Relaxed structures: amorphous SiO2/HfO2 with an oxide layer of 75% Mg and 25% Al

Each slab has the added oxide between SiO2 below and HfO2 above. Learned potentials melted, quenched and relaxed it. DFT then relaxed only its middle, for up to 12 steps.

A slab (Al2Hf24Mg6O105Si24), relaxed in r2SCAN:
161
Lattice="10.5 0 0 0 10.5 0 0 0 28" pbc="T T F"
O 4.016 4.548 5.238
O 9.2 5.596 5.31
O 5.059 8.904 5.318
O 6.581 5.103 5.444
O 1.372 5.433 5.357
O 3.246 7.139 5.417
O 7.426 7.683 5.483
O 5.934 2.507 5.601
O 7.062 10.428 5.556
O 8.515 2.015 5.705
O 2.529 9.743 5.696
Si 2.9 5.617 5.825
O 0.161 3.307 5.877
Si 5.436 4.038 5.909
Si 7.759 6.128 5.892
O 0.315 0.647 6.007
Si 0.003 4.905 6.031
Si 3.629 8.592 5.989
Si 6.535 8.962 5.984
Si 7.073 1.446 6.135
Si 9.963 1.967 6.407
Si 1.467 10.311 6.78
O 5.168 4.098 7.524
O 2.956 5.472 7.45
O 7.894 6.068 7.503
O 0.84 8.974 7.499
O 10.377 5.223 7.63
O 3.792 8.636 7.625
O 6.391 8.9 7.623
O 7.075 1.338 7.754
O 2.117 0.875 7.854
O 9.82 1.981 8.027
O 5.305 6.587 7.984
Si 4.356 5.309 8.249
O 4.625 1.343 8.333
Si 5.158 8.145 8.366
Si 9.157 5.873 8.482
Si 10.42 8.721 8.849
O 9.511 7.381 8.916
Si 6.113 1.54 9.02
O 9.477 10.075 8.995
Si 3.174 1.146 9.06
Si 9.857 1.115 9.409
O 8.741 4.748 9.561
O 6.543 2.986 9.703
O 4.01 5.279 9.786
O 4.94 8.358 9.935
O 2.997 2.502 10.022
O 0.893 8.51 10.096
O 3.111 10.477 10.13
O 6.395 0.47 10.227
O 8.906 2.095 10.333
Si 8.02 3.481 10.283
O 0.63 0.885 10.435
Al 1.675 9.813 10.894
Si 3.493 5.601 11.285
Si 4.329 8.364 11.454
Si 3.445 2.596 11.573
O 1.987 5.931 11.551
O 8.089 9.502 11.605
O 7.723 4.072 11.736
Si 6.682 10.301 11.667
O 3.985 4.128 11.916
O 4.483 6.782 11.907
O 2.81 8.764 11.886
O 4.728 1.831 12.151
O 5.404 9.398 12.166
Mg 0.27 1.301 12.346
Mg 5.944 3.526 12.441
Mg 1.129 7.479 12.365
O 0.234 9.656 12.407
O 2.201 2.114 12.627
O 9.295 7.406 12.725
Si 9.222 9.028 12.725
Mg 8.023 5.766 12.827
O 6.813 0.791 13.028
O 9.283 1.784 13.328
O 6.465 4.892 13.692
Mg 4.772 0.607 13.786
Si 8.188 0.899 14.015
O 2.429 4.281 13.97
O 8.657 9.793 14.105
Si 2.442 2.7 14.217
O 1.454 7.222 14.308
O 4.426 9.53 14.832
O 3.806 2.148 14.901
Hf 2.635 5.925 14.971
O 1.134 2.313 15.067
Al 6.121 5.618 15.166
O 4.568 6.524 15.229
O 7.64 1.594 15.391
O 7.315 6.864 15.378
Hf 4.282 8.379 16.264
O 6.306 4.342 16.532
O 2.483 4.436 16.643
O 9.521 4.202 16.682
O 9.817 6.874 16.769
O 2.503 6.996 16.755
Hf 8.023 7.952 16.788
O 9.605 9.38 16.792
O 2.504 9.464 16.784
Hf 0.805 3.055 16.887
O 6.175 8.969 16.884
Mg 3.912 2.777 16.965
Hf 7.995 2.837 16.954
Hf 0.856 8.166 17.174
O 9.825 1.788 17.384
O 4.623 1.099 17.715
O 2.165 1.911 17.755
O 4.566 6.565 18.122
O 7.553 1.259 18.174
O 7.714 6.545 18.224
Hf 2.81 0.15 18.319
Hf 9.401 0.101 18.339
Hf 9.633 5.512 18.279
Hf 2.719 5.609 18.319
Hf 6.063 10.378 18.328
Hf 6.045 5.291 18.354
O 4.32 4.052 18.723
O 0.796 4.18 18.726
O 0.915 6.761 18.668
O 7.863 4.006 18.762
O 4.331 9.316 18.837
O 7.894 9.27 18.805
O 0.82 9.614 18.751
O 2.596 0.005 20.443
O 6.099 0.004 20.441
O 9.596 0.004 20.446
O 2.598 5.253 20.432
O 6.1 5.254 20.431
O 9.598 5.253 20.43
O 2.598 2.724 20.63
O 6.095 2.725 20.631
O 9.596 2.725 20.632
O 2.598 7.979 20.635
O 6.096 7.977 20.635
O 9.598 7.978 20.636
Hf 0.847 3.839 20.912
Hf 4.347 3.838 20.915
Hf 7.846 3.84 20.913
Hf 0.847 9.092 20.928
Hf 4.348 9.091 20.925
Hf 7.847 9.091 20.926
Hf 2.597 1.255 22.025
Hf 6.096 1.253 22.024
Hf 9.595 1.257 22.027
Hf 2.597 6.5 22.017
Hf 6.096 6.5 22.017
Hf 9.596 6.499 22.018
O 0.847 2.401 22.442
O 4.345 2.398 22.446
O 7.845 2.401 22.443
O 0.847 5.204 22.387
O 4.348 5.204 22.388
O 7.849 5.205 22.388
O 0.847 7.645 22.447
O 4.346 7.644 22.447
O 7.845 7.645 22.446
O 0.848 10.459 22.402
O 4.351 10.456 22.399
O 7.845 10.458 22.402

A slab (Al2Hf24Mg6O105Si24), relaxed in r2SCAN:
161
Lattice="10.5 0 0 0 10.5 0 0 0 28" pbc="T T F"
O 4.233 2.712 5.135
O 6.726 3.791 5.066
O 1.91 1.123 5.525
O 9.252 4.657 5.562
O 4.84 5.424 5.729
Si 5.255 3.833 5.751
O 0.233 6.815 5.879
O 0.331 9.541 5.9
Si 3.357 1.663 6.052
Si 7.985 3.82 6.093
O 4.16 0.255 6.279
O 8.288 2.269 6.412
O 8.543 8.26 6.354
Si 10.364 5.351 6.517
Si 10.164 8.204 6.514
Si 1.011 0.326 6.626
O 1.026 4.237 6.66
O 6.202 9.382 6.753
O 4.175 7.852 6.885
Si 4.406 6.244 7.095
Si 4.647 9.438 7.133
O 10.489 1.35 7.332
O 2.946 2.609 7.333
O 5.408 3.419 7.347
Si 7.622 9.087 7.407
O 7.623 4.59 7.484
O 3.037 5.492 7.486
Si 8.918 1.454 7.65
Si 2.288 4.052 7.661
O 8.337 10.475 7.744
O 1.908 10.267 7.851
O 9.9 5.67 8.049
O 10.433 8.205 8.128
Si 6.268 4.406 8.337
O 5.475 5.844 8.304
O 4.267 9.809 8.674
O 7.386 8.302 8.792
O 8.599 2.178 9.048
Si 10.288 6.881 9.055
O 1.847 3.994 9.218
Si 2.776 10.155 9.192
O 6.569 3.763 9.767
O 1.114 6.434 9.87
O 2.762 0.991 10.092
O 2.344 8.912 10.148
O 9.196 7.198 10.218
Si 7.861 2.895 10.29
Si 7.868 8.1 10.292
Si 1.72 5.039 10.469
O 8.093 9.592 10.901
O 7.075 1.614 11.11
O 3.205 5.207 11.14
O 6.731 7.445 11.215
O 8.707 3.631 11.342
Si 2.963 1.201 11.698
O 0.906 4.433 11.711
Si 2.556 8.79 11.74
Si 7.635 0.229 11.9
O 4.246 2.185 12.004
O 3.374 10.171 12.213
O 3.627 7.735 12.347
O 1.116 8.765 12.437
O 1.774 1.855 12.484
Al 5.857 1.923 12.51
Mg 2.499 3.636 12.607
Al 3.868 5.981 12.578
Si 6.689 6.875 12.739
O 6.248 0.13 12.777
O 8.885 0.574 12.813
Mg 9.924 3.744 12.755
O 5.575 5.733 12.83
O 8.172 6.326 13.102
Mg 4.817 9.283 13.335
O 6.704 2.761 13.728
O 3.08 5.003 13.824
O 6.306 8.026 13.842
Si 0.811 8.787 14.044
O 10.223 7.62 14.232
Si 9.536 0.808 14.275
O 9.968 2.366 14.336
O 9.878 4.944 14.432
Si 9.182 6.408 14.368
O 0.256 10.257 14.462
O 2.159 8.525 14.84
O 4.474 10.093 15.126
O 4.358 2.993 15.422
O 8.475 0.32 15.459
O 4.239 6.711 15.545
Hf 6.434 3.127 15.6
Mg 6.228 6.905 15.596
Mg 6.461 10.132 15.623
O 8.291 6.788 15.689
Hf 3.562 4.782 15.8
Hf 10.13 3.622 16.078
Hf 3.57 8.475 16.211
Mg 3.984 1.211 16.31
O 1.691 4.286 16.426
O 5.879 4.97 16.398
O 8.218 3.374 16.465
O 6.067 1.378 16.633
O 5.755 8.557 16.726
O 0.221 1.735 16.92
O 0.024 8.727 17.106
O 10.159 5.389 17.22
Hf 9.514 0.062 17.322
Hf 9.185 7.106 17.553
O 2.328 7.181 17.55
O 2.848 9.756 17.619
O 3.208 1.969 17.896
O 8.205 9.035 17.873
O 3.639 5.009 17.974
Hf 1.535 5.338 18.271
O 7.384 6.592 18.265
O 8.371 1.171 18.446
Hf 5.607 5.291 18.405
Hf 1.459 8.69 18.543
Hf 6.541 1.608 18.636
Hf 1.487 1.81 18.571
Hf 6.434 8.527 18.614
O 0.406 0.013 19.019
O 0.697 3.576 19.041
O 5.775 3.43 19.066
O 0.226 6.975 19.102
O 5.651 10.398 19.09
O 5.095 7.093 19.164
O 1.526 1.736 20.75
O 6.776 1.739 20.749
O 1.522 8.727 20.747
O 6.772 8.732 20.746
O 1.524 5.226 20.751
O 6.775 5.229 20.751
O 4.248 1.729 20.95
O 9.497 1.73 20.944
O 9.496 5.229 20.947
O 4.244 8.725 20.944
O 9.495 8.73 20.938
O 4.246 5.227 20.95
Hf 0.113 3.48 21.234
Hf 5.363 3.479 21.237
Hf 0.109 6.979 21.23
Hf 5.358 6.977 21.233
Hf 0.11 10.48 21.229
Hf 5.358 10.477 21.231
Hf 2.774 1.726 22.337
Hf 8.024 1.728 22.334
Hf 2.772 5.224 22.339
Hf 8.024 5.229 22.336
Hf 2.771 8.723 22.334
Hf 8.023 8.729 22.329
O 1.479 3.479 22.712
O 6.73 3.482 22.713
O 1.475 6.976 22.706
O 6.728 6.983 22.704
O 1.476 10.48 22.703
O 6.727 10.482 22.703
O 3.922 3.475 22.763
O 9.172 3.477 22.757
O 3.917 6.976 22.761
O 9.168 6.982 22.755
O 3.916 10.471 22.757
O 9.168 10.477 22.755

A slab (Al2Hf24Mg6O105Si24), relaxed in r2SCAN:
161
Lattice="10.5 0 0 0 10.5 0 0 0 29" pbc="T T F"
O 2.177 1.953 5.446
O 4.917 3.121 5.708
O 10.025 1.533 5.864
O 7.594 2.522 5.96
O 1.139 9.95 5.966
O 7.888 10.375 6.093
Si 1.027 1.058 6.224
Si 3.613 2.255 6.219
O 4.228 0.771 6.393
Si 8.544 1.323 6.509
Si 6.32 3.353 6.545
O 7.317 7.693 6.49
O 6.665 4.953 6.552
O 0.892 7.412 6.705
O 9.104 5.886 6.826
O 3.289 8.769 6.844
O 0.946 4.78 7.047
Si 1.653 8.799 7.013
Si 7.544 6.204 7.133
Si 7.343 9.203 7.093
Si 0.102 6.146 7.354
Si 4.272 9.977 7.362
O 3.107 3.1 7.519
O 5.803 9.532 7.485
O 1.308 1.248 7.83
O 6.145 2.661 8.023
Si 2.081 4.221 8.054
O 8.712 1.345 8.153
O 3.034 5.487 8.41
O 8.376 9.32 8.373
O 1.35 9.315 8.555
O 3.615 0.023 8.747
O 7.179 6.339 8.711
Si 2.012 0.276 8.941
O 10.498 6.438 8.934
Si 8.544 0.18 9.277
O 1.407 3.677 9.434
O 4.944 7.142 9.409
Si 5.973 3.206 9.565
O 4.897 4.38 9.622
Si 4.048 5.77 9.642
O 7.113 0.493 9.951
O 7.421 3.745 10.024
Si 6.473 7.047 9.955
O 9.499 10.133 10.435
O 1.712 0.65 10.474
Si 10.327 6.288 10.522
O 7.353 8.274 10.628
O 5.598 2.222 10.894
O 8.972 5.547 10.88
Si 1.259 3.856 11.069
O 3.445 5.992 11.111
O 10.085 7.765 11.119
Si 7.626 4.816 11.229
O 6.48 5.979 11.158
Si 8.864 8.792 11.156
O 0.978 5.47 11.261
Si 6.783 1.119 11.407
O 10.318 3.2 11.55
O 8.205 1.676 11.938
O 2.478 3.297 11.889
Si 1.696 0.33 12.085
O 4.787 7.914 12.249
O 6.105 0.109 12.426
Mg 4.02 2.324 12.455
Si 9.616 2.183 12.581
Si 3.977 6.495 12.571
O 1.478 9.319 12.637
O 0.247 0.961 12.694
O 7.506 4.266 12.707
O 8.503 9.178 12.669
O 3.114 0.646 12.783
Hf 6.407 8.71 13.11
O 4.862 5.366 13.254
Mg 3.358 9.071 13.427
O 2.87 7 13.647
Mg 10.274 9.634 13.551
Al 6.118 4.32 13.735
O 5.277 2.756 13.954
O 9.268 2.63 14.086
O 7.137 7.457 14.549
O 5.125 9.09 14.615
O 9.819 8.262 14.86
Mg 9.03 6.542 15.001
Mg 2.141 5.908 15.072
O 9.737 0.216 15.358
O 6.691 4.458 15.381
O 0.248 5.476 15.456
O 3.382 4.036 15.806
Hf 5.246 2.647 15.95
Al 6.134 8.361 15.893
Si 9.187 9.287 15.908
Hf 9.031 2.089 15.972
O 7.596 9.422 16.224
O 6.985 1.626 16.359
O 0.323 2.788 16.428
O 3.804 1.347 16.465
Mg 2.176 2.475 16.666
O 8.768 6.415 17.017
O 2.443 6.556 17.025
O 5.825 6.932 17.007
Hf 0.025 4.694 17.224
Hf 7.093 5.13 17.209
O 8.664 3.81 17.277
O 9.792 8.928 17.363
O 5.427 9.478 17.439
O 5.418 4 17.615
Hf 3.533 4.899 17.614
O 2.061 9.458 17.627
O 9.092 0.947 17.921
Hf 7.105 0.242 18.018
O 1.874 4.017 18.069
Hf 3.751 0.146 18.185
O 1.937 1.365 18.409
Hf 0.378 10.41 18.404
O 5.495 1.358 18.55
Hf 2.156 7.695 18.748
Hf 9.106 7.51 18.763
O 0.16 6.007 18.936
Hf 5.618 7.778 18.869
O 7.432 8.781 18.959
O 7.232 6.111 19.083
O 3.882 6.222 19.118
O 3.836 8.759 19.247
O 0.364 8.637 19.433
O 3.792 3.491 19.832
O 7.282 3.434 19.931
O 0.199 3.408 19.956
O 7.404 0.896 20.133
O 0.147 0.901 20.181
O 3.692 0.931 20.175
Hf 5.527 2.441 20.336
Hf 2.012 2.472 20.267
Hf 8.99 2.455 20.461
O 2.01 6.897 20.783
O 5.512 6.897 20.777
O 9.025 6.893 20.782
Hf 0.282 5.36 20.981
Hf 3.782 5.363 20.98
Hf 7.287 5.361 20.979
O 5.521 9.469 21.448
O 2.031 4.374 21.478
O 5.532 4.377 21.477
O 9.031 4.37 21.487
O 2.015 9.468 21.459
O 9.015 9.464 21.462
Hf 0.261 0.066 22.007
Hf 3.762 0.069 21.997
Hf 7.263 0.068 22.008
O 2.021 1.404 22.162
O 5.519 1.404 22.164
O 9.022 1.4 22.18
Hf 2.018 7.8 22.588
Hf 5.519 7.805 22.583
Hf 9.021 7.796 22.59
O 0.272 6.545 22.726
O 3.771 6.549 22.72
O 7.272 6.551 22.717
O 0.267 8.986 23.308
O 3.774 8.991 23.3
O 7.261 8.989 23.308

A slab (Al2Hf24Mg6O105Si24), relaxed in r2SCAN:
161
Lattice="10.5 0 0 0 10.5 0 0 0 28" pbc="T T F"
O 4.544 0.043 5.434
O 7.251 0.693 5.35
O 0.292 7.362 5.381
O 1.915 9.595 5.506
O 9.718 9.804 5.466
O 3.735 7.748 5.575
O 5.562 2.706 5.824
O 0.119 4.393 5.799
Si 5.759 1.071 5.987
Si 0.486 8.895 5.95
Si 3.477 9.357 5.956
Si 8.717 0.44 6.082
O 9.642 1.796 6.08
O 4.323 5.068 6.08
Si 0.344 5.976 6.277
Si 3.5 6.407 6.537
Si 5.507 4.121 6.696
Si 10.071 3.192 6.793
O 6.832 5.11 6.827
O 1.92 6.02 6.755
O 9.479 6.137 7.207
O 5.866 0.78 7.583
O 8.721 3.647 7.558
O 0.529 8.757 7.585
O 3.595 9.379 7.584
O 8.28 10.356 7.553
Si 8.234 5.179 7.694
O 0.654 3.058 8.009
O 4.152 6.838 7.964
O 6.113 8.684 7.97
O 5.189 3.599 8.204
Si 6.819 10.139 8.237
Si 4.563 8.34 8.388
O 0.574 0.648 8.581
O 2.913 2.202 8.775
Si 1.329 2.035 9.011
Si 0.458 9.596 8.957
O 7.834 5.672 9.181
Si 4.16 3.097 9.335
O 9.547 9.553 9.821
O 7.091 10.263 9.833
O 4.557 8.547 9.961
O 1.472 8.875 10.025
O 8.921 1.698 10.124
O 3.668 4.433 10.131
O 4.847 2.112 10.406
Si 8.547 0.176 10.483
O 0.896 2.431 10.526
O 9.639 4.382 10.55
Si 8.195 5.202 10.709
Si 9.854 2.818 10.907
O 7.167 4.257 11.416
O 4.945 6.411 11.461
Si 4.649 8.028 11.497
Mg 7.689 8.321 11.49
Si 4.073 5.041 11.58
O 8.585 6.602 11.553
Si 1.648 8.818 11.664
Si 4.818 2.189 12.018
O 3.178 8.402 12.043
O 8.393 10.196 12.043
O 1.397 10.393 12.108
O 5.919 8.732 12.231
O 9.453 2.565 12.432
O 2.764 5.497 12.388
O 4.654 3.777 12.467
O 6.187 1.685 12.611
O 0.688 7.857 12.562
O 3.645 1.263 12.659
Mg 7.494 3.201 13.06
Si 2.322 0.586 13.303
Hf 9.901 6.24 13.263
Mg 6.629 10.436 13.307
O 0.72 4.837 13.734
Hf 9.781 1.115 13.824
O 1.366 1.771 13.878
O 8.517 4.926 13.861
Si 2.284 5.28 13.918
O 2.554 9.878 14.343
O 7.885 1.358 14.366
O 2.839 3.904 14.606
O 10.227 9.925 14.674
O 2.57 6.594 14.809
O 10.023 7.178 14.926
O 6.616 3.682 14.955
O 6.682 6.434 14.975
Si 7.494 5.089 15.141
Hf 1.154 8.572 15.076
Al 1.237 3.143 15.238
Mg 4.678 3.687 15.155
O 6.174 10.061 15.259
O 10.07 2.312 15.43
Mg 6.103 8.074 15.702
Hf 6.801 1.276 16.05
O 4.755 2.005 16.38
O 1.083 4.553 16.469
O 8.438 5.016 16.506
O 4.346 8.001 16.52
O 1.771 2.023 16.691
O 4.547 4.891 16.718
Mg 10.118 6.198 16.84
O 1.313 7.323 16.819
O 1.179 9.835 16.766
O 8.426 0.309 16.882
Hf 10.379 0.971 17.014
Hf 3.163 6.473 16.995
Al 3.344 1.491 17.344
O 6.68 8.184 17.619
O 6.918 2.69 17.702
O 9.676 7.902 18.057
O 10.062 2.593 18.203
Hf 5.148 3.743 18.203
O 3.471 0.064 18.337
Hf 1.405 3.767 18.264
Hf 8.421 3.99 18.272
Hf 4.785 9.016 18.267
Hf 8.167 9.284 18.266
Hf 1.049 8.658 18.366
O 3.309 2.794 18.523
O 3.052 7.912 18.625
O 10.138 5.144 18.703
O 2.81 5.299 18.682
O 6.634 5.024 18.784
O 6.438 10.411 18.764
O 10.183 10.363 18.771
O 1.333 4.021 20.37
O 4.832 4.019 20.368
O 8.329 4.021 20.371
O 1.334 9.271 20.367
O 4.831 9.267 20.369
O 8.329 9.271 20.366
O 1.333 1.297 20.563
O 4.831 1.294 20.563
O 8.331 1.297 20.562
O 1.331 6.546 20.561
O 4.831 6.543 20.563
O 8.331 6.545 20.562
Hf 10.081 0.183 20.85
Hf 3.081 0.18 20.854
Hf 6.581 0.18 20.853
Hf 3.08 5.429 20.851
Hf 6.58 5.429 20.854
Hf 10.08 5.431 20.854
Hf 1.332 8.016 21.95
Hf 8.332 8.016 21.95
Hf 1.333 2.766 21.954
Hf 4.832 2.765 21.952
Hf 8.332 2.765 21.953
Hf 4.832 8.014 21.952
O 3.082 4.057 22.325
O 6.579 4.056 22.326
O 10.081 4.059 22.326
O 3.081 9.306 22.326
O 6.582 9.307 22.325
O 10.08 9.309 22.319
O 3.081 1.616 22.38
O 6.582 1.616 22.379
O 10.081 1.618 22.378
O 3.08 6.865 22.376
O 6.581 6.866 22.378
O 10.081 6.869 22.378

A slab (Al2Hf24Mg6O105Si24), relaxed in r2SCAN:
161
Lattice="10.5 0 0 0 10.5 0 0 0 28" pbc="T T F"
O 6.674 5.241 5.165
O 9.338 4.465 5.305
O 5.724 2.921 5.409
O 8.583 6.984 5.394
O 5.652 0.36 5.538
O 3.814 4.537 5.62
O 0.122 8.522 5.636
O 7.84 9.416 5.632
O 0.932 2.723 5.681
Si 8.158 5.497 5.794
O 5.369 8.294 5.784
O 1.144 0.239 5.879
Si 5.435 4.437 5.863
O 3.397 1.702 5.972
O 3.029 6.829 6.001
Si 9.041 8.372 6.05
Si 5.002 1.686 6.154
Si 6.322 9.556 6.198
Si 0.051 3.935 6.259
Si 1.845 1.586 6.381
O 1.177 5.092 6.481
O 2.973 9.179 6.526
Si 1.333 9.261 6.483
Si 2.759 5.348 6.582
Si 4.019 7.942 6.616
O 5.596 4.886 7.425
O 8.157 5.403 7.422
O 5.412 1.902 7.7
O 9.838 3.473 7.654
O 8.956 8.503 7.672
O 6.14 9.698 7.816
O 1.737 1.59 8.001
O 0.969 8.95 8.039
O 4.577 7.365 8.053
O 3.217 5.222 8.165
Si 8.679 4.283 8.472
Si 4.744 5.787 8.478
Si 5.708 0.573 8.644
O 9.903 0.354 8.734
Si 9.995 9.21 8.685
O 7.448 3.324 8.93
O 4.246 0.186 9.236
Si 0.747 1.17 9.243
O 9.357 4.856 9.824
O 6.681 1.059 9.875
O 5.122 5.592 9.992
O 1.753 0.094 10.114
O 9.725 8.662 10.155
O 0.361 2.233 10.318
Si 7.011 2.613 10.296
Si 3.252 10.254 10.372
O 5.674 3.23 10.971
O 8.265 2.923 11.345
Si 4.93 4.65 11.298
Si 9.201 4.386 11.365
O 3.839 9.603 11.624
O 3.43 4.373 11.798
Mg 9.135 8.764 11.938
Mg 10.041 1.942 12.02
O 8.356 5.597 12.007
O 10.444 3.929 12.273
O 5.74 5.509 12.386
O 10.196 0.068 12.577
O 7.26 7.87 12.745
Si 7.128 6.236 12.828
O 1.019 6.265 12.783
Hf 1.949 4.574 13.105
O 1.617 8.727 13.261
Mg 3.596 9.203 13.475
Si 0.834 10.158 13.642
O 2.166 0.619 13.66
Si 0.718 7.433 13.815
O 9.678 8.005 13.756
O 4.774 7.75 14.024
O 1.352 2.981 14.351
O 7.166 5.735 14.358
Hf 6.391 8.718 14.5
O 5.053 10.305 14.517
O 3.949 2.194 14.645
O 8.586 2.673 14.569
O 2.903 5.295 14.653
Si 2.373 1.802 14.808
O 8.047 10.032 14.994
O 0.325 9.965 15.129
O 6.451 1.908 15.326
Hf 7.07 3.953 15.254
Mg 4.788 6.236 15.275
Al 9.446 8.951 15.333
Si 5.018 1.193 15.366
O 0.951 7.167 15.36
Al 8.181 1.215 15.724
Mg 10.156 3.237 15.655
O 6.698 7.791 16.156
O 2.188 1.242 16.269
O 5.402 4.551 16.261
O 9.828 1.483 16.467
Hf 2.166 6.041 16.499
O 8.357 4.326 16.606
O 3.736 7.17 16.677
O 0.449 4.532 16.849
O 4.709 0.888 16.938
O 9.314 8.179 16.902
O 7.681 0.929 17.54
O 2.829 4.392 17.637
Hf 7.515 7.808 18.008
Hf 2.672 0.938 18.171
Hf 9.805 0.984 18.349
Hf 4.773 4.499 18.29
O 6.524 6.002 18.323
O 1.256 6.593 18.297
O 0.989 10.039 18.258
Mg 4.424 8.015 18.439
Hf 5.948 0.839 18.536
O 6.418 3.149 18.532
Hf 7.907 4.491 18.498
Hf 0.145 8.213 18.506
O 6.254 9.273 18.453
O 1.137 2.227 18.619
Hf 1.074 4.215 18.623
O 3.928 2.461 18.947
O 3.754 9.893 18.941
O 9.176 2.898 18.995
O 8.992 6.393 18.951
O 9.04 9.567 19.009
O 3.993 6.172 19.082
O 5.182 0.96 20.59
O 10.433 0.969 20.594
O 5.176 4.464 20.585
O 10.427 4.478 20.591
O 5.183 7.959 20.593
O 10.435 7.983 20.602
O 2.652 0.967 20.786
O 7.902 0.968 20.79
O 2.646 4.467 20.778
O 7.899 4.473 20.784
O 2.653 7.97 20.789
O 7.905 7.972 20.797
Hf 3.763 2.718 21.067
Hf 9.012 2.722 21.071
Hf 3.767 6.216 21.068
Hf 9.017 6.222 21.081
Hf 3.768 9.717 21.073
Hf 9.021 9.722 21.085
Hf 1.179 0.971 22.179
Hf 6.428 0.965 22.178
Hf 1.179 4.47 22.174
Hf 6.425 4.466 22.173
Hf 1.185 7.972 22.184
Hf 6.43 7.964 22.181
O 5.127 2.717 22.543
O 10.378 2.729 22.545
O 5.131 6.209 22.546
O 2.322 2.721 22.596
O 7.569 2.718 22.596
O 2.329 6.216 22.596
O 7.574 6.215 22.605
O 10.386 6.226 22.554
O 2.328 9.722 22.602
O 5.133 9.713 22.551
O 7.574 9.718 22.607
O 10.384 9.73 22.565

A slab (Al2Hf24Mg6O105Si24), relaxed in r2SCAN:
161
Lattice="10.5 0 0 0 10.5 0 0 0 28" pbc="T T F"
O 9.456 5.36 5.294
O 6.75 5.894 5.316
O 4.896 7.964 5.29
O 4.37 0.25 5.59
O 0.571 7.324 5.59
O 1.628 4.806 5.676
O 4.18 5.397 5.748
O 2.514 9.02 5.692
Si 5.356 6.507 5.909
O 3.513 2.834 6.035
Si 0.357 5.767 6.029
Si 4.083 9.208 6.014
O 0.042 10.028 6.044
O 6.089 2.103 6.057
Si 8.049 5.33 6.121
Si 3.06 4.377 6.349
Si 1.043 8.726 6.251
Si 4.574 1.642 6.408
O 7.927 3.803 6.629
O 8.487 1.21 6.826
Si 7.349 2.369 7.038
Si 9.803 0.37 7.248
O 8.207 6.273 7.441
O 5.62 6.753 7.492
O 4.476 9.098 7.595
O 0.142 5.611 7.65
O 1.114 8.47 7.843
O 4.504 1.344 8.013
O 0.369 1.413 7.953
O 2.906 4.525 7.972
Si 4.758 7.742 8.429
O 9.441 9.755 8.377
O 6.78 2.412 8.574
Si 9.351 6.058 8.555
O 3.315 7.041 8.595
Si 0.017 8.71 9.001
Si 2.849 5.529 9.238
Si 5.681 1.476 9.267
O 9.771 7.371 9.465
Si 0.576 1.018 9.568
O 8.831 5.003 9.659
O 1.927 1.935 9.838
O 5.319 8.125 9.878
O 0.831 9.886 9.906
O 6.798 0.64 10.185
O 3.542 4.371 10.211
O 1.562 5.855 10.203
O 9.641 1.405 10.285
O 4.685 2.099 10.372
Si 3.189 2.761 10.462
Si 8.323 0.63 11.006
Si 8.577 5.183 11.265
O 8.726 9.639 11.3
Si 4.872 8.084 11.445
O 7.846 6.552 11.725
O 3.317 8.541 11.71
O 7.355 4.211 11.806
Si 1.106 5.786 11.783
O 10.113 5.133 11.893
O 2.818 2.7 12.012
O 5.085 6.629 12.039
Mg 9.033 8.072 12.245
O 5.821 9.157 12.21
O 1.019 7.355 12.296
O 8.041 1.53 12.374
Mg 6.346 2.64 12.477
Al 6.318 5.546 12.566
O 2.149 5.036 12.787
Si 2.272 8.267 12.941
O 5.072 1.21 12.967
O 4.858 4.175 13.019
Si 3.254 3.845 13.057
Si 5.606 10.222 13.377
O 1.645 9.618 13.594
O 9.178 7.483 14.041
O 2.975 7.433 14.12
O 6.911 0.009 14.282
O 6.87 5.69 14.265
O 2.937 2.971 14.432
O 9.881 10.467 14.411
Hf 8.515 1.387 14.479
O 4.451 9.855 14.488
O 6.533 2.675 14.645
Hf 4.611 1.738 14.942
Al 7.751 7.117 14.927
Si 0.81 9.992 14.965
O 9.784 2.746 15.142
O 6.412 8.185 15.21
Mg 1.211 2.642 15.36
Hf 4.474 7.865 15.372
Mg 10.338 7.005 15.503
Hf 6.261 4.429 15.795
O 1.437 0.712 15.906
O 0.817 8.672 15.931
O 4.827 6.019 16.12
Mg 6.583 9.973 16.151
O 4.656 3.238 16.259
O 8.107 0.83 16.479
O 8.542 6.905 16.485
O 4.83 0.684 16.653
O 7.98 4.35 16.699
O 1.063 6.271 16.869
Mg 9.48 3.155 17.142
O 1.143 3.066 17.295
O 4.399 8.38 17.27
O 5.922 4.647 18.004
Hf 1.064 8.19 17.968
Hf 1.204 0.988 18.067
O 10.257 9.86 18.096
Hf 4.69 3.049 18.233
Hf 8.249 5.855 18.166
Hf 4.625 6.299 18.173
O 2.416 9.794 18.22
O 6.579 9.772 18.165
Hf 8.404 0.179 18.319
Hf 1.282 4.947 18.308
Hf 4.537 10.201 18.338
O 3.31 4.574 18.412
O 9.806 4.593 18.493
O 3.099 1.713 18.711
O 9.775 1.764 18.661
O 6.225 1.89 18.793
O 6.452 6.987 18.76
O 2.69 7.076 18.767
O 9.919 7.225 18.776
O 1.135 0.563 20.357
O 4.645 0.563 20.358
O 8.136 0.561 20.361
O 1.135 5.813 20.357
O 4.642 5.814 20.359
O 8.135 5.81 20.36
O 1.134 3.086 20.549
O 1.137 8.338 20.549
O 4.637 3.088 20.551
O 8.134 3.086 20.557
O 4.639 8.338 20.552
O 8.137 8.336 20.555
Hf 2.886 1.974 20.84
Hf 6.385 1.97 20.846
Hf 9.884 1.971 20.843
Hf 2.887 7.224 20.841
Hf 6.388 7.221 20.844
Hf 9.886 7.222 20.842
Hf 1.136 4.557 21.939
Hf 4.637 4.557 21.941
Hf 8.135 4.557 21.944
Hf 1.138 9.807 21.939
Hf 4.64 9.807 21.941
Hf 8.138 9.806 21.944
O 2.888 0.6 22.309
O 6.387 0.597 22.319
O 9.886 0.599 22.316
O 2.885 5.85 22.31
O 6.386 5.848 22.318
O 9.884 5.849 22.315
O 2.884 3.41 22.365
O 6.383 3.407 22.371
O 9.887 3.409 22.368
O 2.887 8.66 22.366
O 6.388 8.656 22.37
O 9.889 8.659 22.367
